Relaxed structures: P-3m1 Pr2O3(0001) on P42/mnm TiO2(110)

6 cells of Pr2O3(0001) on 4 of TiO2(110), with [1-100] along [1-10]; the film is strained by +1.6% and −3.5% in the plane and +1.5% along its normal. The learned potential PET-MAD placed the film on the substrate, for up to three pairs of terminations. DFT then relaxed up to 6 Å on each side of the interface, with the rest of the substrate held and the rest of the film rigid, and the same atoms of each slab alone.

The interface (150 O, 36 Pr and 48 Ti atoms), relaxed in r2SCAN+rVV10:
234
Lattice="0 6.4877 0 -11.8296 0 0 0 0 50.4" pbc="T T F"
O -11.819 6.484 6.759
O -8.862 6.484 6.759
O -5.905 6.484 6.759
O -2.947 6.484 6.759
Ti -10.333 0.003 7.821
Ti -7.375 0.003 7.821
Ti -4.418 0.003 7.821
Ti -1.461 0.003 7.821
O -10.346 2.026 7.887
O -7.389 2.026 7.887
O -4.431 2.026 7.887
O -1.474 2.026 7.887
O -10.345 4.46 7.893
O -7.387 4.46 7.893
O -4.43 4.46 7.893
O -1.473 4.46 7.893
Ti -11.826 3.245 8.214
Ti -8.869 3.245 8.214
Ti -5.911 3.245 8.214
Ti -2.954 3.245 8.214
O -8.872 0.003 9.297
O -5.915 0.003 9.297
O -2.957 0.003 9.297
O 0 0.003 9.297
O -8.872 3.242 10.011
O -5.915 3.242 10.011
O -2.957 3.242 10.011
O 0 3.242 10.011
Ti -11.818 6.487 11.149
Ti -8.861 6.487 11.149
Ti -5.903 6.487 11.149
Ti -2.946 6.487 11.149
O -10.351 1.298 11.258
O -7.394 1.298 11.258
O -4.436 1.298 11.258
O -1.479 1.298 11.258
O -10.352 5.187 11.258
O -7.394 5.187 11.258
O -4.437 5.187 11.258
O -1.48 5.187 11.258
Ti -10.351 3.243 11.37
Ti -7.394 3.243 11.37
Ti -4.437 3.243 11.37
Ti -1.479 3.243 11.37
O -8.872 3.244 12.546
O -5.915 3.244 12.546
O -2.957 3.244 12.546
O 0 3.244 12.546
O -8.872 0 13.25
O -5.915 0 13.25
O -2.957 0 13.25
O 0 0 13.25
Ti -10.351 0 14.52
Ti -7.394 0 14.52
Ti -4.436 0 14.52
Ti -1.479 0 14.52
O -10.351 1.974 14.52
O -7.394 1.974 14.52
O -4.436 1.974 14.52
O -1.479 1.974 14.52
Ti -8.872 3.244 14.52
Ti -5.915 3.244 14.52
Ti -2.957 3.244 14.52
Ti 0 3.244 14.52
O -10.351 4.514 14.52
O -7.394 4.514 14.52
O -4.436 4.514 14.52
O -1.479 4.514 14.52
O -8.872 0 15.789
O -5.915 0 15.789
O -2.957 0 15.789
O 0 0 15.789
O -8.872 3.244 16.494
O -5.915 3.244 16.494
O -2.957 3.244 16.494
O 0 3.244 16.494
Ti -8.872 0 17.763
Ti -5.915 0 17.763
Ti -2.957 0 17.763
Ti 0 0 17.763
O -10.351 1.27 17.763
O -7.394 1.27 17.763
O -4.436 1.27 17.763
O -1.479 1.27 17.763
Ti -10.351 3.244 17.763
Ti -7.394 3.244 17.763
Ti -4.436 3.244 17.763
Ti -1.479 3.244 17.763
O -10.351 5.218 17.763
O -7.394 5.218 17.763
O -4.436 5.218 17.763
O -1.479 5.218 17.763
O -8.872 3.244 19.033
O -5.915 3.244 19.033
O -2.957 3.244 19.033
O 0 3.244 19.033
O -8.872 0 19.737
O -5.915 0 19.737
O -2.957 0 19.737
O 0 0 19.737
Ti -4.48 6.477 20.886
Ti -1.367 0.01 20.969
O -10.365 1.981 21.028
O -7.39 1.972 21.04
O -4.431 1.965 21.015
O -1.474 1.979 21.017
Ti -8.838 3.237 20.998
Ti -5.87 3.236 21.004
Ti -2.916 3.247 21.008
Ti -11.797 3.257 21.032
O -10.361 4.517 21.019
O -7.398 4.504 21.011
O -4.423 4.503 20.985
O -1.479 4.514 21.006
Ti -10.304 0.005 21.077
Ti -7.405 6.471 21.108
O -2.946 6.472 22.226
O -8.879 0.003 22.293
O -0.033 0.017 22.305
O -5.878 6.419 22.256
O -8.92 3.274 22.977
O -5.865 3.268 22.967
O -2.94 3.254 22.995
O -0.032 3.305 23.041
Ti -2.939 0.021 23.967
O -7.29 1.238 24.218
Ti -4.381 3.128 24.242
Ti -7.35 3.152 24.219
O -10.336 1.338 24.288
Ti -10.291 3.356 24.286
Ti -1.434 3.355 24.348
O -7.472 5.17 24.26
Ti -5.917 6.302 24.322
O -4.399 1.207 24.364
O -1.582 1.31 24.42
O -4.28 5.191 24.395
O -10.401 5.277 24.446
Ti -8.845 0.053 24.468
Ti -11.802 0.184 24.494
O -1.532 5.295 24.551
O -8.819 3.176 25.507
O -5.949 3.252 25.519
O -2.999 3.208 25.553
O -0.04 3.248 25.642
O -5.933 6.15 26.104
O -8.693 0.168 26.23
O -11.802 0.397 26.304
Pr -3.984 4.973 27.081
Pr -7.67 4.734 27.297
Pr -1.811 1.726 27.378
Pr -6.068 1.574 27.466
Pr -9.96 1.824 27.498
Pr -0.053 4.914 27.601
O -3.919 0.8 27.939
O -9.796 4.155 27.94
O -2.261 3.852 28.1
O -5.343 3.68 28.231
O -7.882 2.519 28.668
O -0.018 2.63 28.802
O -6.615 6.158 28.872
O -1.461 6.359 28.89
O -10.04 0.097 29.11
Pr -3.965 0.846 30.421
Pr -9.899 4.154 30.421
Pr -8.018 0.852 30.478
Pr -0.001 0.905 30.514
Pr -6.036 4.159 30.458
Pr -1.961 4.176 30.45
O -5.907 1.907 31.022
O -4 5.146 31.016
O -2.11 1.968 31.083
O -0.02 5.096 31.146
O -9.89 2.026 31.225
O -7.98 5.1 31.187
O -7.94 0.922 32.943
O -3.997 0.922 32.943
O -0.053 0.922 32.943
O -9.912 4.166 32.943
O -5.968 4.166 32.943
O -2.025 4.166 32.943
Pr -9.911 1.943 33.609
Pr -5.968 1.943 33.609
Pr -2.025 1.943 33.609
Pr -7.94 5.187 33.609
Pr -3.997 5.187 33.609
Pr -0.053 5.187 33.609
O -7.94 3.062 35.128
O -3.997 3.062 35.128
O -0.053 3.062 35.128
O -9.911 6.306 35.128
O -5.968 6.306 35.128
O -2.025 6.306 35.128
Pr -7.939 0.937 36.65
Pr -3.996 0.937 36.65
Pr -0.053 0.937 36.65
Pr -9.911 4.181 36.65
Pr -5.968 4.181 36.65
Pr -2.024 4.181 36.65
O -9.911 1.957 37.314
O -5.968 1.957 37.314
O -2.025 1.957 37.314
O -7.939 5.201 37.314
O -3.996 5.201 37.314
O -0.053 5.201 37.314
O -7.938 0.955 39.104
O -3.995 0.955 39.104
O -0.052 0.955 39.104
O -9.91 4.199 39.104
O -5.966 4.199 39.104
O -2.023 4.199 39.104
Pr -9.912 1.976 39.804
Pr -5.969 1.976 39.804
Pr -2.025 1.976 39.804
Pr -7.94 5.22 39.804
Pr -3.997 5.22 39.804
Pr -0.054 5.22 39.804
O -7.935 3.13 41.34
O -3.992 3.13 41.34
O -0.049 3.13 41.34
O -9.907 6.374 41.34
O -5.963 6.374 41.34
O -2.02 6.374 41.34
Pr -7.941 1.073 42.917
Pr -3.997 1.073 42.917
Pr -0.054 1.073 42.917
Pr -9.912 4.317 42.917
Pr -5.969 4.317 42.917
Pr -2.026 4.317 42.917
O -9.912 2.098 43.588
O -5.968 2.098 43.588
O -2.025 2.098 43.588
O -7.94 5.341 43.588
O -3.997 5.341 43.588
O -0.053 5.341 43.588

The strained slab of P-3m1 Pr2O3(0001) alone (54 O and 36 Pr atoms), relaxed in r2SCAN+rVV10:
90
Lattice="0 6.4877 0 -11.8296 0 0 0 0 30.24" pbc="T T F"
O -7.971 0.76 6.775
O -4.028 0.76 6.775
O -0.085 0.76 6.775
O -9.943 4.004 6.775
O -6 4.004 6.775
O -2.057 4.004 6.775
Pr -9.943 1.784 7.439
Pr -6 1.784 7.439
Pr -2.057 1.784 7.439
Pr -7.972 5.028 7.439
Pr -4.028 5.028 7.439
Pr -0.085 5.028 7.439
O -7.971 2.971 8.985
O -4.028 2.971 8.985
O -0.085 2.971 8.985
O -9.943 6.215 8.985
O -5.999 6.215 8.985
O -2.056 6.215 8.985
Pr -7.972 0.874 10.499
Pr -4.029 0.874 10.499
Pr -0.086 0.874 10.499
Pr -9.944 4.118 10.499
Pr -6 4.118 10.499
Pr -2.057 4.118 10.499
O -9.943 1.898 11.172
O -6 1.898 11.172
O -2.057 1.898 11.172
O -7.972 5.142 11.172
O -4.029 5.142 11.172
O -0.085 5.142 11.172
O -7.972 0.902 12.935
O -4.029 0.902 12.935
O -0.086 0.902 12.935
O -9.944 4.146 12.935
O -6.001 4.146 12.935
O -2.057 4.146 12.935
Pr -9.944 1.923 13.601
Pr -6 1.923 13.601
Pr -2.057 1.923 13.601
Pr -7.972 5.167 13.601
Pr -4.029 5.167 13.601
Pr -0.086 5.167 13.601
O -7.972 3.042 15.12
O -4.029 3.042 15.12
O -0.086 3.042 15.12
O -9.944 6.286 15.12
O -6 6.286 15.12
O -2.057 6.286 15.12
Pr -7.971 0.917 16.642
Pr -4.028 0.917 16.642
Pr -0.085 0.917 16.642
Pr -9.943 4.161 16.642
Pr -6 4.161 16.642
Pr -2.057 4.161 16.642
O -9.943 1.938 17.306
O -6 1.938 17.306
O -2.057 1.938 17.306
O -7.972 5.182 17.306
O -4.028 5.182 17.306
O -0.085 5.182 17.306
O -7.97 0.935 19.096
O -4.027 0.935 19.096
O -0.084 0.935 19.096
O -9.942 4.179 19.096
O -5.999 4.179 19.096
O -2.055 4.179 19.096
Pr -9.944 1.956 19.796
Pr -6.001 1.956 19.796
Pr -2.058 1.956 19.796
Pr -7.972 5.2 19.796
Pr -4.029 5.2 19.796
Pr -0.086 5.2 19.796
O -7.967 3.11 21.332
O -4.024 3.11 21.332
O -0.081 3.11 21.332
O -9.939 6.354 21.332
O -5.996 6.354 21.332
O -2.052 6.354 21.332
Pr -7.973 1.054 22.909
Pr -4.03 1.054 22.909
Pr -0.086 1.054 22.909
Pr -9.944 4.297 22.909
Pr -6.001 4.297 22.909
Pr -2.058 4.297 22.909
O -9.944 2.078 23.58
O -6 2.078 23.58
O -2.057 2.078 23.58
O -7.972 5.322 23.58
O -4.029 5.322 23.58
O -0.086 5.322 23.58
